Relaxed structures from a DFT study of the reaction O-H* + Ta(NtBu)(NEt2)3 → O-Ta(NtBu)(NEt2)2* + HNEt2 (first ligand exchange) on hydroxylated monoclinic HfO2(-111), with 2.3 terminal OH and 2.3 bridging OH per nm²

They can include metastable forms and reference structures, such as a clean host or a free molecule. Learned potentials proposed many of the starting structures, and made any amorphous part.

A slab (C16H51Hf36N4O78Ta), relaxed in r2SCAN+rVV10 with the first 45 atoms held:
186
Lattice="11.8704 0 0 -4.9449 11.0328 0 0 0 30" pbc="T T F"
H 5.751 0.775 6.004
H 0.148 4.439 6
H 6.411 8.122 6.001
O 6.536 0.742 6.556
O 0.933 4.409 6.553
O 7.196 8.091 6.554
H 7.313 2.317 6.789
H 1.708 5.995 6.787
H -3.897 9.674 6.787
O 7.827 3.063 7.194
O 2.221 6.74 7.193
O -3.384 10.418 7.194
O 10.59 0.437 7.717
O 4.985 4.115 7.717
O -0.62 7.793 7.717
O 4.18 0.523 7.891
O -1.425 4.201 7.891
O 4.84 7.878 7.891
O 1.743 1.992 8.309
Hf 9.5 2.307 8.263
O 8.008 5.67 8.308
Hf 3.895 5.984 8.263
O 2.403 9.348 8.307
Hf -1.71 9.662 8.263
Hf 6.26 0.164 8.485
O 8.253 0.694 8.528
Hf 3.756 2.563 8.468
Hf 0.655 3.841 8.484
O 2.648 4.372 8.528
Hf -1.849 6.241 8.467
Hf 6.92 7.519 8.484
O -2.957 8.05 8.527
Hf 4.416 9.918 8.467
Hf 0.508 0.409 8.787
Hf 6.774 4.087 8.787
Hf 1.168 7.764 8.787
O 5.817 2.115 9.188
O 0.213 5.793 9.187
O 6.478 9.47 9.187
O -0.555 2.245 9.378
O 5.71 5.923 9.378
O 0.105 9.6 9.378
O 8.502 3.201 9.729
O 2.897 6.879 9.728
O -2.708 10.556 9.728
O 3.703 2.773 10.435
O -1.904 6.45 10.433
O 4.36 10.127 10.436
O 6.618 0.156 10.793
O 1.011 3.824 10.789
O 7.274 7.506 10.783
O 0.203 0.298 10.94
O 6.472 3.977 10.941
O 0.864 7.657 10.94
Hf 5.485 1.98 11.298
Hf -0.111 5.656 11.294
Hf 6.152 9.333 11.297
Hf -0.269 2.278 11.547
Hf 5.998 5.959 11.544
O 4.222 0.412 11.598
O -1.383 4.092 11.599
O 4.88 7.769 11.602
Hf 0.394 9.64 11.553
O 9.621 1.683 11.685
Hf 8.515 3.504 11.746
O 4.025 5.355 11.689
O -1.577 9.035 11.688
Hf 2.905 7.172 11.753
Hf -2.696 10.845 11.757
Hf 8.366 0.113 11.992
Hf 2.76 3.794 11.99
Hf -2.848 7.476 11.983
O 1.771 1.79 12.35
O 8.038 5.479 12.347
O 2.423 9.151 12.353
O 7.233 1.957 12.519
O 1.63 5.626 12.501
O -3.976 9.302 12.504
O -1.058 6.675 12.847
O 4.542 2.973 12.862
O 5.207 10.346 12.858
O -0.279 2.552 13.573
O 6.001 6.259 13.568
O 0.394 9.952 13.591
O 8.821 3.542 13.911
O 3.202 7.193 13.912
O -2.39 10.86 13.922
O 2.427 3.668 14.082
O -3.174 7.343 14.082
O 3.082 11.026 14.092
Hf 1.468 1.672 14.487
Hf 7.746 5.379 14.498
Hf 2.131 9.038 14.506
Hf 7.586 1.96 14.74
Hf 4.486 3.223 14.835
O -0.006 5.064 14.753
Hf 1.989 5.601 14.803
Hf -1.106 6.887 14.811
O 6.27 8.752 14.788
Hf -3.606 9.283 14.813
Hf 5.159 10.563 14.828
O 5.624 1.419 14.865
O 6.501 3.806 14.892
O 0.251 0.095 14.994
Hf 5.006 7.15 15.037
O 0.906 7.433 14.98
Hf -1.252 3.474 15.054
Hf -0.581 10.823 15.092
O 9.666 1.563 15.357
O 4.062 5.256 15.411
O -1.536 8.912 15.413
O 3.25 1.654 15.512
O 3.92 9.006 15.541
O -2.34 5.345 15.577
O 0.439 2.696 16.093
O 6.684 6.378 16.106
O 1.092 9.996 16.071
H 0.952 3.449 16.496
H 7.204 7.118 16.513
O 1.704 4.992 16.733
O -3.863 8.696 16.75
O 7.552 1.83 16.837
H 8.518 1.716 16.93
H 1.463 10.101 17.018
H 5.749 3.215 17.096
H 2.492 4.985 17.284
H -3.047 8.648 17.258
H 4.015 2.87 17.41
H 2.557 7.737 17.368
H 4.668 10.365 17.448
H 10.998 0.458 17.472
H 2.826 0.928 17.633
H 10.066 2.803 17.69
H 0.179 8.356 17.78
H -1.008 10.561 17.795
C 5.01 2.997 17.878
C 10.211 0.001 18.091
H 4.672 5.106 18.177
C 3.357 0.289 18.338
C 2.814 7.83 18.425
N 5.397 1.755 18.52
H 3.839 8.196 18.508
N 9.323 1.035 18.621
N 2.028 10.141 18.614
C 9.918 2.356 18.706
H 6.549 9.399 18.676
Ta 7.253 0.905 18.79
C 4.945 4.233 18.776
C 0.405 8.306 18.848
H 0.157 1.868 18.891
H 2.749 6.838 18.879
H -2.333 10.785 18.934
C 1.838 8.791 19.119
C 4.299 1.097 19.23
H 9.201 3.021 19.206
H 5.92 4.434 19.225
H 0.289 7.269 19.176
C 5.917 10.152 19.153
C -0.605 2.449 19.414
H -0.27 3.489 19.428
H -0.315 8.923 19.389
H 4.212 4.12 19.579
H 5.15 9.648 19.745
H 3.704 1.838 19.785
H 6.531 10.744 19.834
H 4.723 0.432 19.991
H -0.681 2.089 20.441
C 2.092 8.762 20.627
N 7.32 1.424 20.734
H 5.64 2.632 20.77
H 3.121 9.051 20.85
H 8.938 0.15 21.037
H 7.639 4.141 20.996
H 1.919 7.761 21.031
H 1.426 9.465 21.128
C 6.461 2.376 21.433
C 8.418 0.937 21.581
H 9.16 1.737 21.723
C 7.174 3.656 21.858
H 6.014 1.905 22.32
H 6.461 4.356 22.299
H 7.954 3.468 22.598
C 7.997 0.407 22.947
H 2.256 10.7 22.855
H 3.906 10.961 23.429
H 7.648 1.198 23.613

A slab (C16H51Hf36N4O78Ta), relaxed in r2SCAN+rVV10 with the first 45 atoms held:
186
Lattice="11.8704 0 0 -4.9449 11.0328 0 0 0 30" pbc="T T F"
H 5.751 0.775 6.004
H 0.148 4.439 6
H 6.411 8.122 6.001
O 6.536 0.742 6.556
O 0.933 4.409 6.553
O 7.196 8.091 6.554
H 7.313 2.317 6.789
H 1.708 5.995 6.787
H -3.897 9.674 6.787
O 7.827 3.063 7.194
O 2.221 6.74 7.193
O -3.384 10.418 7.194
O 10.59 0.437 7.717
O 4.985 4.115 7.717
O -0.62 7.793 7.717
O 4.18 0.523 7.891
O -1.425 4.201 7.891
O 4.84 7.878 7.891
O 1.743 1.992 8.309
Hf 9.5 2.307 8.263
O 8.008 5.67 8.308
Hf 3.895 5.984 8.263
O 2.403 9.348 8.307
Hf -1.71 9.662 8.263
Hf 6.26 0.164 8.485
O 8.253 0.694 8.528
Hf 3.756 2.563 8.468
Hf 0.655 3.841 8.484
O 2.648 4.372 8.528
Hf -1.849 6.241 8.467
Hf 6.92 7.519 8.484
O -2.957 8.05 8.527
Hf 4.416 9.918 8.467
Hf 0.508 0.409 8.787
Hf 6.774 4.087 8.787
Hf 1.168 7.764 8.787
O 5.817 2.115 9.188
O 0.213 5.793 9.187
O 6.478 9.47 9.187
O -0.555 2.245 9.378
O 5.71 5.923 9.378
O 0.105 9.6 9.378
O 8.502 3.201 9.729
O 2.897 6.879 9.728
O -2.708 10.556 9.728
O 3.703 2.772 10.434
O -1.904 6.45 10.432
O 4.359 10.128 10.437
O 6.619 0.155 10.794
O 1.01 3.824 10.788
O 7.274 7.506 10.783
O 0.201 0.298 10.94
O 6.472 3.977 10.942
O 0.865 7.658 10.94
Hf 5.487 1.979 11.297
Hf -0.112 5.656 11.294
Hf 6.151 9.334 11.297
Hf -0.27 2.278 11.545
Hf 5.998 5.959 11.545
O 4.223 0.412 11.598
O -1.384 4.092 11.6
O 4.881 7.769 11.603
Hf 0.394 9.64 11.553
O 9.62 1.682 11.685
Hf 8.514 3.502 11.748
O 4.026 5.355 11.688
O -1.577 9.035 11.687
Hf 2.905 7.173 11.753
Hf -2.696 10.845 11.755
Hf 8.366 0.114 11.997
Hf 2.76 3.794 11.987
Hf -2.849 7.476 11.983
O 1.771 1.79 12.346
O 8.038 5.478 12.349
O 2.423 9.151 12.355
O 7.231 1.956 12.526
O 1.631 5.628 12.499
O -3.976 9.302 12.504
O -1.058 6.677 12.846
O 4.546 2.972 12.86
O 5.206 10.345 12.86
O -0.28 2.553 13.569
O 5.999 6.253 13.571
O 0.396 9.954 13.592
O 8.816 3.541 13.916
O 3.201 7.195 13.912
O -2.389 10.86 13.919
O 2.428 3.669 14.077
O -3.174 7.342 14.082
O 3.081 11.025 14.1
Hf 1.467 1.673 14.482
Hf 7.745 5.378 14.502
Hf 2.133 9.037 14.507
O -0.009 5.066 14.742
Hf 7.585 1.961 14.756
Hf 4.488 3.228 14.832
Hf 1.986 5.601 14.799
Hf -1.107 6.888 14.81
O 6.269 8.75 14.788
Hf -3.607 9.283 14.81
Hf 5.159 10.561 14.832
O 5.625 1.42 14.882
O 6.501 3.805 14.915
O 0.252 0.094 14.988
Hf 5.005 7.148 15.039
O 0.905 7.435 14.981
Hf -1.251 3.474 15.05
Hf -0.586 10.824 15.086
O 9.673 1.561 15.353
O 4.058 5.259 15.411
O -1.535 8.915 15.412
O 3.248 1.655 15.506
O 3.918 9 15.545
O -2.34 5.347 15.577
O 0.442 2.699 16.081
O 6.683 6.378 16.11
O 1.091 10.001 16.079
H 0.955 3.455 16.483
H 7.204 7.12 16.514
O 1.693 4.979 16.722
O -3.859 8.694 16.746
H 8.553 1.695 16.927
O 7.586 1.821 16.858
H 1.463 10.133 17.01
H 4.411 2.837 17.155
H 2.476 4.958 17.279
H -3.047 8.651 17.259
H 10.996 0.347 17.41
H 2.448 7.788 17.386
H 4.608 10.326 17.44
H 6.022 3.504 17.523
H 2.904 1.153 17.717
H 10.107 2.782 17.679
H 0.091 8.497 17.837
H -0.968 10.754 17.775
C 5.127 3.078 17.979
C 5.262 10.963 18.057
H 4.375 5.072 18.231
C 3.418 0.455 18.376
C 2.704 7.84 18.446
H 3.75 8.142 18.542
N 9.394 1.006 18.625
H 0.277 1.732 18.624
H 6.482 9.265 18.605
N 5.491 1.856 18.656
C 10.05 2.299 18.69
N 2.038 10.185 18.677
Ta 7.322 0.937 18.839
C 4.435 4.152 18.819
H 2.578 6.843 18.874
C 0.326 8.431 18.902
H -2.281 10.928 18.937
H 3.424 3.863 19.116
C 5.908 10.053 19.098
C -0.4 2.319 19.246
H 0.16 7.401 19.227
C 1.785 8.84 19.163
C 4.385 1.169 19.319
H 9.418 2.969 19.286
H -0.025 3.346 19.252
H -0.357 9.08 19.454
H 5.004 4.374 19.722
H 5.136 9.598 19.722
H 6.578 10.617 19.749
H 3.807 1.868 19.939
H 4.81 0.438 20.014
H 7.216 4.136 20.154
H -0.369 1.927 20.263
C 2.052 8.768 20.67
N 7.43 1.458 20.78
H 3.103 8.968 20.883
H 8.898 0.022 21.091
H 5.627 2.471 21.106
H 1.804 7.777 21.059
C 7.207 3.907 21.223
H 1.451 9.513 21.194
C 6.66 2.501 21.455
H 8.228 4.009 21.592
C 8.354 0.764 21.677
H 9.933 2.251 21.671
H 6.586 4.657 21.723
H 7.779 0.209 22.435
C 9.365 1.659 22.388
H 6.633 2.29 22.532
H 10.065 1.044 22.958
H 8.883 2.343 23.088

A slab (C16H51Hf36N4O78Ta), relaxed in r2SCAN+rVV10 with the first 45 atoms held:
186
Lattice="11.8704 0 0 -4.9449 11.0328 0 0 0 30" pbc="T T F"
H 5.751 0.775 6.004
H 0.148 4.439 6
H 6.411 8.122 6.001
O 6.536 0.742 6.556
O 0.933 4.409 6.553
O 7.196 8.091 6.554
H 7.313 2.317 6.789
H 1.708 5.995 6.787
H -3.897 9.674 6.787
O 7.827 3.063 7.194
O 2.221 6.74 7.193
O -3.384 10.418 7.194
O 10.59 0.437 7.717
O 4.985 4.115 7.717
O -0.62 7.793 7.717
O 4.18 0.523 7.891
O -1.425 4.201 7.891
O 4.84 7.878 7.891
O 1.743 1.992 8.309
Hf 9.5 2.307 8.263
O 8.008 5.67 8.308
Hf 3.895 5.984 8.263
O 2.403 9.348 8.307
Hf -1.71 9.662 8.263
Hf 6.26 0.164 8.485
O 8.253 0.694 8.528
Hf 3.756 2.563 8.468
Hf 0.655 3.841 8.484
O 2.648 4.372 8.528
Hf -1.849 6.241 8.467
Hf 6.92 7.519 8.484
O -2.957 8.05 8.527
Hf 4.416 9.918 8.467
Hf 0.508 0.409 8.787
Hf 6.774 4.087 8.787
Hf 1.168 7.764 8.787
O 5.817 2.115 9.188
O 0.213 5.793 9.187
O 6.478 9.47 9.187
O -0.555 2.245 9.378
O 5.71 5.923 9.378
O 0.105 9.6 9.378
O 8.502 3.201 9.729
O 2.897 6.879 9.728
O -2.708 10.556 9.728
O 3.702 2.771 10.434
O -1.905 6.449 10.433
O 4.361 10.128 10.437
O 6.618 0.155 10.792
O 1.009 3.823 10.788
O 7.274 7.506 10.785
O 0.203 0.298 10.941
O 6.472 3.977 10.941
O 0.864 7.656 10.939
Hf 5.488 1.979 11.295
Hf -0.113 5.655 11.295
Hf 6.151 9.334 11.298
Hf -0.269 2.277 11.548
Hf 5.998 5.959 11.546
Hf 0.393 9.639 11.55
O 4.223 0.412 11.597
O -1.383 4.092 11.605
O 4.881 7.769 11.604
O 9.621 1.683 11.686
Hf 8.514 3.502 11.749
O 4.025 5.355 11.688
O -1.579 9.036 11.688
Hf 2.906 7.172 11.752
Hf -2.696 10.847 11.756
Hf 8.366 0.115 11.994
Hf 2.759 3.792 11.986
Hf -2.849 7.476 11.984
O 1.772 1.789 12.352
O 8.037 5.478 12.351
O 2.423 9.152 12.351
O 7.232 1.956 12.521
O 1.63 5.626 12.5
O -3.975 9.305 12.507
O -1.058 6.678 12.846
O 4.544 2.974 12.855
O 5.207 10.346 12.859
O -0.275 2.549 13.573
O 5.997 6.252 13.572
O 0.393 9.948 13.587
O 8.814 3.538 13.917
O 3.201 7.195 13.911
O -2.386 10.868 13.926
O 2.426 3.665 14.079
O -3.174 7.343 14.084
O 3.081 11.025 14.095
Hf 1.472 1.675 14.497
Hf 7.742 5.375 14.504
Hf 2.133 9.038 14.502
O -0.011 5.064 14.741
Hf 7.581 1.958 14.758
Hf 4.483 3.227 14.826
Hf 1.984 5.601 14.797
Hf -1.108 6.886 14.81
O 6.268 8.749 14.787
Hf -3.608 9.284 14.812
Hf 5.159 10.562 14.83
O 5.619 1.418 14.861
O 6.499 3.802 14.915
O 0.252 0.094 14.994
Hf -1.253 3.472 15.049
Hf 5.004 7.148 15.04
O 0.904 7.433 14.979
Hf -0.582 10.822 15.083
O 9.673 1.56 15.356
O 4.055 5.256 15.41
O -1.539 8.916 15.417
O 3.25 1.662 15.542
O 3.918 9.004 15.545
O -2.341 5.345 15.578
O 0.433 2.7 16.095
O 6.682 6.38 16.11
O 1.09 9.996 16.065
H 0.946 3.457 16.492
H 7.201 7.123 16.511
O 1.689 4.988 16.723
O -3.866 8.695 16.749
O 7.567 1.765 16.845
H 8.533 1.653 16.939
H 1.461 10.08 17.013
H 4.973 3.098 17.083
H 2.478 4.957 17.27
H -3.05 8.638 17.256
H 2.612 7.725 17.397
H 11.002 0.413 17.481
H 4.672 10.321 17.47
H 10.08 2.764 17.732
H 0.204 8.297 17.732
H 3.402 1.411 17.877
H -0.597 10.951 17.917
C 5.274 10.99 18.108
C 5.25 3.019 18.164
H 6.225 3.514 18.212
C 4.15 0.863 18.459
N 5.39 1.634 18.529
H 4.226 4.867 18.539
C 2.814 7.797 18.467
N 9.335 0.99 18.645
H 3.837 8.153 18.608
N 1.999 10.099 18.615
C 9.938 2.308 18.744
H 6.545 9.341 18.683
Ta 7.257 0.847 18.819
H 3.217 3.436 18.838
C 0.388 8.262 18.808
H 0.179 1.814 18.903
C 4.225 3.847 18.933
H 2.719 6.799 18.901
H 0.261 7.23 19.146
C 1.81 8.753 19.127
C 5.934 10.108 19.165
H 9.229 2.968 19.261
H -0.352 8.887 19.312
C -0.577 2.389 19.441
H -0.24 3.428 19.466
H -2.256 10.876 19.688
C 3.563 0.49 19.815
H 5.171 9.623 19.778
H 6.572 10.696 19.827
H 4.474 3.9 19.994
H 3.249 1.38 20.364
H -0.642 10.995 20.421
H -0.64 2.016 20.465
C 2.024 8.741 20.641
N 7.335 1.375 20.764
H 5.441 2.203 20.865
H 7.053 4.122 20.901
H 3.039 9.065 20.883
H 9.156 0.413 21.037
H 1.87 7.74 21.051
H 1.328 9.431 21.122
C 6.333 2.162 21.483
C 8.506 1.078 21.603
H 9.089 1.996 21.771
C 6.788 3.581 21.814
H 5.989 4.13 22.317
H 6.044 1.65 22.41
H 7.658 3.591 22.473
H 2.592 10.613 22.84
C 8.193 0.445 22.955
H 9.123 0.107 23.417
H 7.72 1.142 23.648

A slab (C16H51Hf36N4O78Ta), relaxed in r2SCAN+rVV10 with the first 45 atoms held:
186
Lattice="11.8704 0 0 -4.9449 11.0328 0 0 0 30" pbc="T T F"
H 5.751 0.775 6.004
H 0.148 4.439 6
H 6.411 8.122 6.001
O 6.536 0.742 6.556
O 0.933 4.409 6.553
O 7.196 8.091 6.554
H 7.313 2.317 6.789
H 1.708 5.995 6.787
H -3.897 9.674 6.787
O 7.827 3.063 7.194
O 2.221 6.74 7.193
O -3.384 10.418 7.194
O 10.59 0.437 7.717
O 4.985 4.115 7.717
O -0.62 7.793 7.717
O 4.18 0.523 7.891
O -1.425 4.201 7.891
O 4.84 7.878 7.891
O 1.743 1.992 8.309
Hf 9.5 2.307 8.263
O 8.008 5.67 8.308
Hf 3.895 5.984 8.263
O 2.403 9.348 8.307
Hf -1.71 9.662 8.263
Hf 6.26 0.164 8.485
O 8.253 0.694 8.528
Hf 3.756 2.563 8.468
Hf 0.655 3.841 8.484
O 2.648 4.372 8.528
Hf -1.849 6.241 8.467
Hf 6.92 7.519 8.484
O -2.957 8.05 8.527
Hf 4.416 9.918 8.467
Hf 0.508 0.409 8.787
Hf 6.774 4.087 8.787
Hf 1.168 7.764 8.787
O 5.817 2.116 9.188
O 0.213 5.793 9.187
O 6.478 9.47 9.187
O -0.556 2.245 9.378
O 5.71 5.923 9.378
O 0.104 9.6 9.378
O 8.502 3.201 9.728
O 2.897 6.879 9.728
O -2.708 10.556 9.728
O 3.698 2.768 10.437
O -1.905 6.444 10.434
O 4.358 10.12 10.435
O 6.614 0.15 10.787
O 1.008 3.825 10.788
O 7.272 7.504 10.789
O 0.206 0.302 10.938
O 6.469 3.975 10.939
O 0.865 7.654 10.94
Hf 5.49 1.978 11.297
Hf -0.113 5.654 11.297
Hf 6.149 9.333 11.3
Hf -0.268 2.278 11.548
Hf 5.995 5.954 11.547
Hf 0.393 9.633 11.547
O 4.224 0.415 11.611
O -1.381 4.09 11.617
O 4.884 7.768 11.623
O 9.624 1.682 11.676
O 4.018 5.356 11.673
O -1.582 9.038 11.682
Hf 8.511 3.493 11.751
Hf 2.906 7.168 11.754
Hf -2.697 10.854 11.75
Hf 8.362 0.118 11.988
Hf 2.755 3.795 11.991
Hf -2.847 7.473 11.982
O 8.033 5.47 12.347
O 1.768 1.797 12.359
O 2.431 9.145 12.356
O 7.234 1.95 12.51
O 1.628 5.625 12.508
O -3.97 9.309 12.499
O -1.054 6.678 12.85
O 5.214 10.371 12.847
O 4.551 3.004 12.856
O -0.277 2.542 13.582
O 5.972 6.192 13.579
O 0.39 9.915 13.574
O 8.803 3.519 13.918
O 3.196 7.189 13.926
O -2.404 10.893 13.921
O 2.426 3.662 14.093
O -3.188 7.329 14.071
O 3.087 11.015 14.081
Hf 1.472 1.682 14.514
Hf 7.732 5.356 14.497
Hf 2.123 9.032 14.506
O 6.242 8.744 14.717
O 5.596 1.394 14.768
Hf 7.591 1.922 14.802
Hf 4.496 3.213 14.821
O -0.005 5.068 14.77
Hf 1.985 5.603 14.817
Hf -1.116 6.889 14.813
Hf -3.614 9.276 14.787
Hf 5.153 10.564 14.818
O 0.248 0.092 14.998
Hf -1.264 3.465 15.042
O 6.514 3.765 15.022
Hf 5.006 7.144 15.048
O 0.9 7.448 15.009
Hf -0.604 10.824 15.044
O -1.538 8.922 15.349
O 9.663 1.572 15.41
O 4.06 5.24 15.43
O 3.26 1.67 15.583
O -2.346 5.338 15.557
O 3.907 9.02 15.552
O 0.414 2.705 16.116
O 6.709 6.389 16.076
O 1.075 10.051 16.104
H 0.929 3.453 16.515
H 7.213 7.16 16.464
H 1.6 10.806 16.492
O 7.334 1.261 16.727
O 7.953 8.667 16.673
O 1.716 5.033 16.761
H 8.165 1.185 17.205
H 2.535 4.967 17.261
H 6.34 10.212 17.267
H -3.296 8.61 17.423
H 4.919 8.043 17.523
H 8.824 4.446 17.672
H 6.275 4.637 17.69
H -0.886 8 17.669
H 4.597 10.28 17.696
H -0.895 10.15 17.784
H -1.946 6.6 17.876
H -2.575 10.746 17.901
C 5.612 10.526 18.023
H 10.633 0.575 18.147
H 6.243 2.996 18.366
C -1.414 7.389 18.418
H 8.762 2.848 18.456
H 5.182 6.629 18.549
C -1.664 10.53 18.464
C 8.791 3.926 18.632
C 6.282 4.06 18.616
H 2.824 7.377 18.626
C 4.959 7.695 18.576
H 0.305 6.136 18.761
H 3.65 0.432 18.891
N -2.427 8.208 19.096
H 9.701 4.166 19.187
H 5.398 4.322 19.204
C 3.582 7.927 19.188
H 3.294 8.981 19.169
C -0.389 6.747 19.345
N 6.059 8.36 19.251
C 5.941 9.814 19.338
C 7.552 4.369 19.422
C -1.929 9.502 19.567
N 7.64 5.784 19.67
H 6.902 10.214 19.694
H 0.197 7.495 19.884
Ta 7.735 7.526 19.974
H -0.889 6.111 20.078
H 5.199 10.103 20.097
H 3.563 7.585 20.225
H -1.015 9.368 20.163
H -2.667 9.93 20.26
H 7.43 2.539 20.579
C 7.504 3.615 20.756
H 8.404 3.81 21.341
H 6.636 3.929 21.337
H 7.42 9.752 21.742
N 7.845 7.716 21.954
H -2.124 5.724 22.062
C 7.67 9.039 22.539
H 7.349 5.819 22.68
H -2.106 9.585 22.653
C 8.012 6.648 22.939
C -2.43 6.126 23.029
H 6.796 9.036 23.208
H -1.731 6.919 23.298
C -2.985 9.56 23.3
H -3.171 10.569 23.676
H -2.354 5.327 23.771
H 7.687 7.014 23.922
H -2.756 8.924 24.156

A slab (C12H40Hf36N3O78Ta), relaxed in r2SCAN+rVV10 with the first 45 atoms held:
170
Lattice="11.8704 0 0 -4.9449 11.0328 0 0 0 30" pbc="T T F"
H 5.751 0.775 6.004
H 0.148 4.439 6
H 6.411 8.122 6.001
O 6.536 0.742 6.556
O 0.933 4.409 6.553
O 7.196 8.091 6.554
H 7.313 2.317 6.789
H 1.708 5.995 6.787
H -3.897 9.674 6.787
O 7.827 3.063 7.194
O 2.221 6.74 7.193
O -3.384 10.418 7.194
O 10.59 0.437 7.717
O 4.985 4.115 7.717
O -0.62 7.793 7.717
O 4.18 0.523 7.891
O -1.425 4.201 7.891
O 4.84 7.878 7.891
O 1.743 1.992 8.309
Hf 9.5 2.307 8.263
O 8.008 5.67 8.308
Hf 3.895 5.984 8.263
O 2.403 9.348 8.307
Hf -1.71 9.662 8.263
Hf 6.26 0.164 8.485
O 8.253 0.694 8.528
Hf 3.756 2.563 8.468
Hf 0.655 3.841 8.484
O 2.648 4.372 8.528
Hf -1.849 6.241 8.467
Hf 6.92 7.519 8.484
O -2.957 8.05 8.527
Hf 4.416 9.918 8.467
Hf 0.508 0.409 8.787
Hf 6.774 4.087 8.787
Hf 1.168 7.764 8.787
O 5.817 2.115 9.188
O 0.213 5.793 9.187
O 6.478 9.47 9.187
O -0.555 2.245 9.378
O 5.71 5.923 9.378
O 0.105 9.6 9.378
O 8.502 3.201 9.729
O 2.897 6.879 9.728
O -2.708 10.556 9.728
O 3.695 2.752 10.435
O -1.902 6.442 10.437
O 4.356 10.119 10.43
O 6.604 0.147 10.794
O 1.009 3.822 10.787
O 7.276 7.5 10.788
O 0.205 0.298 10.935
O 6.473 3.978 10.937
O 0.865 7.657 10.946
Hf 5.492 1.973 11.294
Hf -0.11 5.656 11.3
Hf 6.147 9.333 11.29
Hf -0.271 2.274 11.538
Hf 5.997 5.955 11.54
O 4.229 0.409 11.642
O -1.38 4.092 11.614
O 4.883 7.77 11.615
Hf 0.385 9.635 11.607
O 9.622 1.686 11.663
O 4.017 5.36 11.664
Hf 2.902 7.176 11.745
O -1.586 9.026 11.674
Hf 8.512 3.495 11.75
Hf -2.684 10.842 11.756
Hf 8.358 0.126 11.975
Hf 2.759 3.799 11.976
Hf -2.838 7.461 11.982
O 1.771 1.778 12.354
O 8.043 5.472 12.358
O 2.428 9.159 12.351
O 7.23 1.953 12.506
O 1.629 5.63 12.501
O -3.97 9.306 12.489
O 4.561 3.012 12.841
O 5.212 10.383 12.826
O -1.04 6.673 12.869
O -0.284 2.54 13.568
O 5.985 6.202 13.565
O 0.329 9.83 13.652
O 8.805 3.504 13.915
O 3.192 7.19 13.907
O -2.388 10.84 13.971
O 2.417 3.669 14.054
O -3.143 7.35 14.08
O 3.094 11.023 14.069
Hf 1.463 1.666 14.479
Hf 7.729 5.352 14.5
Hf 2.11 9.025 14.487
O 6.23 8.742 14.64
Hf -3.67 9.274 14.734
O 5.597 1.406 14.818
Hf 7.595 1.926 14.804
Hf 4.494 3.231 14.798
O -0.007 5.061 14.783
Hf 1.992 5.593 14.795
Hf -1.1 6.861 14.846
Hf 5.134 10.561 14.79
O 0.224 0.087 15.002
Hf -1.262 3.449 15.041
O 6.517 3.775 15
Hf 4.998 7.149 15.018
O 0.909 7.425 15.052
Hf -0.597 10.876 15.254
O 9.674 1.563 15.411
O 4.067 5.252 15.394
O 3.24 1.712 15.491
O -2.356 5.323 15.534
O -1.556 8.917 15.602
O 3.938 9.008 15.559
O 1.237 10.085 16.036
O 0.427 2.68 16.094
O 6.678 6.403 16.08
H 0.959 3.427 16.484
H 7.206 7.151 16.467
H 1.747 10.802 16.484
O -3.866 8.648 16.631
O 1.768 4.922 16.709
O 7.381 1.376 16.758
H 8.212 1.35 17.241
H 2.582 4.898 17.22
H 4.97 2.242 17.373
H -0.593 5.202 17.462
H 2.468 1.284 17.562
N -0.999 10.814 17.643
Ta -2.306 9.04 17.714
H -4.251 11.022 17.692
C 3.331 1.03 18.173
C 4.282 2.226 18.224
H 3.706 3.154 18.245
H 1.064 6.943 18.17
H 0.599 9.545 18.167
H 5.907 0.22 18.334
H -2.16 5.045 18.299
C -1.089 5.205 18.434
N -1.485 7.628 18.445
H 6.42 9.997 18.427
C 0.192 10.493 18.506
C -4.558 10.604 18.658
H 11.154 1.372 19.035
H -0.666 4.382 19.018
H 4.917 2.215 19.111
C -0.833 6.543 19.137
H 2.949 0.837 19.179
C 0.676 6.819 19.182
N -3.489 9.733 19.159
C -0.006 0.732 19.563
H 1.205 5.984 19.65
H 0.86 1.34 19.829
H 0.876 7.724 19.756
H 7.073 7.472 19.921
C -0.078 10.409 20.004
H -0.846 9.67 20.238
H 4.572 0.329 20.444
H 6.029 8.813 20.408
H 11.389 0.392 20.485
C -3.702 9.237 20.509
H 0.845 10.096 20.499
H -2.452 6.293 20.565
C -1.373 6.453 20.57
C 6.969 8.301 20.625
H -2.804 8.702 20.809
H -0.899 5.622 21.098
H -1.155 7.371 21.12
H -3.818 10.074 21.211
H 6.899 7.892 21.635
